Relaxed surfaces of LaIrO4 (P21/c)

Miller indices refer to the conventional cell with roughly a = 7.7 Å, b = 5.6 Å, c = 7.6 Å, beta = 101.0°. A slab's termination, or an adsorbate's site, needn't be the most stable one. Unless it was free, the lattice is the bulk crystal's, which may come from another functional.

A (21-1) slab (32 Ir, 32 La and 128 O atoms), relaxed in r2SCAN:
192
Lattice="9.4819 0 0 3.2038 22.0064 0 0 0 27.6129" pbc="T T F"
O 7.588 6.627 7.51
O 9.19 17.63 7.51
O 8.824 3.727 7.721
O 10.426 14.73 7.721
O 4.967 7.223 7.928
O 6.569 18.226 7.928
Ir 6.507 8.064 8.334
Ir 8.109 19.067 8.334
Ir 8.014 5.113 8.44
O 1.712 6.855 8.41
O 10.611 9.892 8.372
Ir 9.616 16.116 8.44
O 3.314 17.858 8.41
O 12.213 20.895 8.372
O 5.456 9.677 8.567
O 7.058 20.68 8.567
O 8.077 8.977 8.804
O 9.679 19.98 8.804
La 1.377 2.595 8.924
O 3.634 2.641 8.944
La 3.215 8.86 8.885
La 2.979 13.599 8.924
O 5.236 13.644 8.944
La 4.816 19.864 8.885
O 7.03 0.62 9.419
O 8.632 11.623 9.419
O 1.882 0.377 9.454
O 3.484 11.38 9.454
La 4.583 0.615 9.652
La 6.185 11.618 9.652
O 6.847 4.608 9.778
O 8.878 6.174 9.784
Ir 9.405 9.897 9.753
O 8.449 15.611 9.778
O 10.48 17.177 9.784
Ir 11.007 20.901 9.753
O 1.823 4.529 10.09
Ir 1.299 6.447 10.13
O 3.425 15.532 10.09
Ir 2.9 17.45 10.13
La 4.344 4.479 10.266
La 5.946 15.482 10.266
O 6.111 7.723 10.448
O 7.713 18.726 10.448
O 3.32 6.812 10.516
O 4.922 17.815 10.516
O 10.352 8.328 10.602
O 11.954 19.332 10.602
O 10.641 10.791 10.964
O 12.242 21.795 10.964
O 3.647 9.433 11.141
O 5.249 20.436 11.141
O 0.595 2.137 11.15
O 5.463 2.376 11.249
O 2.197 13.14 11.15
O 7.065 13.379 11.249
O 7.998 10.077 11.29
O 9.6 21.081 11.29
Ir 1.427 0.327 11.366
Ir 3.029 11.331 11.366
O 3.24 1.03 11.694
Ir 4.672 7.843 11.671
O 4.841 12.033 11.694
Ir 6.274 18.846 11.671
La 7.591 1.481 11.832
La 9.193 12.484 11.832
La 7.594 6.026 11.883
La 9.196 17.029 11.883
O 10.179 6.034 11.999
O 11.781 17.037 11.999
O 5.281 5.98 12.162
O 6.883 16.983 12.162
O 3.523 3.832 12.426
O 5.125 14.836 12.426
O 8.128 3.79 12.552
O 9.73 14.793 12.552
La 1.189 3.852 12.73
La 2.791 14.855 12.73
O 5.781 9.101 12.788
O 7.383 20.104 12.788
Ir 4.375 2.111 12.875
Ir 5.977 13.114 12.875
Ir 7.621 9.675 13.137
Ir 9.223 20.678 13.137
O 0.987 0.328 13.235
O 8.212 7.849 13.227
O 2.588 11.332 13.235
O 9.814 18.852 13.227
O 5.567 0.593 13.35
O 3.617 7.729 13.254
La 1.259 8.008 13.264
O 7.169 11.597 13.35
O 5.219 18.732 13.254
La 2.861 19.012 13.264
O 9.559 10.172 13.566
O 11.161 21.175 13.566
O 5.66 3.151 14.047
O 7.262 14.154 14.047
O 8.05 1.727 14.263
La 4.479 5.315 14.349
O 9.652 12.73 14.263
La 6.081 16.318 14.349
O 3.149 1.991 14.378
O 7.007 5.474 14.386
O 2.12 5.594 14.359
O 4.751 12.995 14.378
O 8.609 16.477 14.386
O 3.722 16.598 14.359
Ir 7.598 3.648 14.476
Ir 9.2 14.651 14.476
Ir 9.243 0.209 14.737
Ir 10.845 11.212 14.737
O 9.438 4.222 14.825
O 11.04 15.225 14.825
La 4.548 9.471 14.883
La 6.15 20.474 14.883
O 7.092 9.533 15.061
O 8.693 20.536 15.061
O 2.214 9.491 15.187
O 3.816 20.494 15.187
O 9.939 7.343 15.451
O 11.541 18.347 15.451
O 5.04 7.289 15.614
O 6.642 18.293 15.614
La 7.625 7.297 15.73
La 9.227 18.301 15.73
La 6.027 0.839 15.781
La 7.629 11.842 15.781
O 0.896 1.29 15.919
Ir 1.066 5.48 15.942
O 2.498 12.293 15.919
Ir 2.667 16.483 15.942
Ir 2.709 1.992 16.247
Ir 4.31 12.996 16.247
O 7.221 3.246 16.323
O 8.823 14.249 16.323
O 9.756 10.947 16.364
O 11.358 21.951 16.364
O 3.541 0.183 16.463
O 2.091 3.89 16.472
O 5.143 11.186 16.463
O 3.693 14.893 16.472
O 4.579 2.532 16.649
O 6.181 13.535 16.649
O 4.867 4.995 17.01
O 6.469 15.998 17.01
O 2.417 6.511 17.097
O 4.019 17.515 17.097
O 9.109 5.6 17.164
O 10.71 16.604 17.164
La 1.394 8.844 17.347
La 2.995 19.848 17.347
Ir 4.439 6.876 17.482
O 3.915 8.794 17.523
Ir 6.041 17.879 17.482
O 5.516 19.797 17.523
O 6.341 7.149 17.829
O 8.373 8.715 17.835
O 7.943 18.152 17.829
O 9.974 19.718 17.835
Ir 5.815 3.426 17.86
Ir 7.417 14.429 17.86
La 9.034 1.705 17.961
La 10.636 12.708 17.961
O 6.587 1.7 18.194
O 2.254 1.943 18.158
O 8.189 12.704 18.194
O 3.856 12.946 18.158
La 2.523 4.463 18.727
O 2.103 10.682 18.669
La 4.361 10.728 18.689
La 4.125 15.466 18.727
O 3.705 21.685 18.669
La 5.963 21.731 18.689
O 7.142 4.346 18.809
O 8.744 15.35 18.809
O 9.763 3.646 19.045
O 11.365 14.649 19.045
O 4.608 3.431 19.241
O 4.025 6.468 19.203
Ir 7.206 8.21 19.173
O 6.21 14.434 19.241
O 5.627 17.471 19.203
Ir 8.807 19.214 19.173
Ir 8.713 5.259 19.279
Ir 10.314 16.262 19.279
O 10.253 6.1 19.684
O 11.855 17.103 19.684
O 6.395 9.596 19.892
O 7.997 20.599 19.892
O 7.631 6.696 20.103
O 9.233 17.7 20.103

A (111) slab (24 Ir, 24 La and 96 O atoms), relaxed in r2SCAN with the first 54 atoms held:
144
Lattice="9.4819 0 0 4.0793 18.4334 0 0 0 26.1962" pbc="T T F"
O 0.793 0.101 11.018
O 2.833 9.317 11.018
O 6.711 4.032 11.085
O 8.751 13.249 11.085
O 8.2 1.765 11.466
O 10.24 10.982 11.466
O 9.394 4.526 11.896
O 11.433 13.742 11.896
O 1.401 2.258 12.277
O 7.319 6.19 12.343
O 3.44 11.475 12.277
O 9.359 15.407 12.343
Ir 1.824 4.158 12.375
La 4.956 5.686 12.413
Ir 3.863 13.375 12.375
La 6.995 14.902 12.413
O 2.404 6.049 12.536
O 4.444 15.266 12.536
Ir 9.509 0.905 12.663
Ir 11.549 10.122 12.663
O 5.645 1.857 12.824
O 5.667 8.533 12.834
O 10.443 8.562 12.795
O 7.685 11.074 12.824
O 7.706 17.75 12.834
O 12.483 17.778 12.795
La 8.125 8.359 12.946
La 10.165 17.575 12.946
O 3.625 3.696 13.03
O 5.664 12.912 13.03
O 3.221 9.142 13.978
O 5.26 18.358 13.978
La 8.202 4.479 14.061
La 10.242 13.695 14.061
O 8.643 1.764 14.183
O 1.179 4.304 14.174
O 5.884 4.276 14.213
O 10.682 10.98 14.183
O 3.218 13.521 14.174
O 7.924 13.492 14.213
Ir 4.778 2.716 14.344
Ir 6.818 11.932 14.344
O 4.441 6.788 14.472
O 6.481 16.005 14.472
La 1.89 7.152 14.594
Ir 5.022 8.679 14.633
La 3.929 16.368 14.594
Ir 7.061 17.896 14.633
O 3.405 1.362 14.731
O 9.008 6.647 14.664
O 5.445 10.579 14.731
O 11.048 15.864 14.664
O 6.933 8.312 15.111
O 8.973 17.528 15.111
O 3.126 3.671 7.471
O 5.165 12.888 7.471
O 3.462 6.882 8.253
O 5.502 16.099 8.253
O 5.77 8.505 8.64
O 7.81 17.722 8.64
O 10.529 8.852 8.837
O 12.569 18.069 8.837
Ir 5.136 6.715 8.945
La 8.304 8.516 8.852
Ir 7.176 15.932 8.945
La 10.344 17.733 8.852
O 4.925 4.831 9.143
O 6.964 14.048 9.143
O 6.807 1.928 9.164
Ir 3.445 3.573 9.154
O 8.847 11.144 9.164
Ir 5.484 12.79 9.154
La 9.28 1.769 9.347
O 8.815 4.33 9.303
La 11.32 10.985 9.347
O 10.855 13.547 9.303
O 2.088 2.156 9.389
O 7.027 6.39 9.376
O 4.127 11.372 9.389
O 9.067 15.607 9.376
La 2.01 7.223 10.292
La 4.05 16.44 10.291
O 4.456 2.554 10.457
O 2.572 4.581 10.536
O 9.213 6.922 10.48
O 6.496 11.771 10.457
O 4.611 13.798 10.536
O 11.252 16.139 10.48
Ir 8.12 5.336 10.647
O 4.554 7.25 10.64
Ir 10.159 14.553 10.647
O 6.593 16.466 10.64
O 5.646 0.228 10.833
La 3.11 0.511 10.807
O 7.686 9.444 10.833
La 5.15 9.728 10.807
Ir 6.279 2.144 10.949
Ir 8.319 11.36 10.949
O 6.027 1.81 15.547
O 8.067 11.027 15.547
O 9.654 8.884 15.911
O 11.693 18.101 15.911
O 4.049 3.444 16.037
O 6.089 12.661 16.037
Ir 7.928 1.581 16.056
La 1.678 3.21 16.132
Ir 9.968 10.798 16.056
La 3.717 12.427 16.132
O 8.527 3.511 16.158
O 10.566 12.728 16.158
Ir 8.174 7.613 16.41
Ir 10.214 16.829 16.41
O 2.595 5.566 16.501
La 4.954 5.583 16.491
O 4.635 14.783 16.501
La 6.994 14.8 16.491
O 7.208 5.955 16.627
O 4.601 8.262 16.551
O 9.247 15.171 16.627
O 6.64 17.479 16.551
O 9.613 1.45 17.006
O 11.652 10.667 17.006
Ir 1.33 0.096 17.476
O 2.122 7.937 17.546
Ir 3.37 9.312 17.476
O 4.162 17.154 17.546
La 4.977 1.937 17.703
O 7.413 8.676 17.664
La 7.017 11.154 17.703
O 9.452 17.893 17.664
O 2.564 1.456 17.758
Ir 10.835 6.258 17.77
O 4.603 10.673 17.758
Ir 12.875 15.474 17.77
O 7.291 1.869 17.866
O 9.33 11.086 17.866
O 10.376 4.488 18.124
O 9.106 6.848 18.126
O 12.416 13.704 18.124
O 11.146 16.065 18.126
La 7.908 4.289 18.211
La 9.947 13.505 18.211
O 5.659 4.129 18.259
O 7.699 13.346 18.259
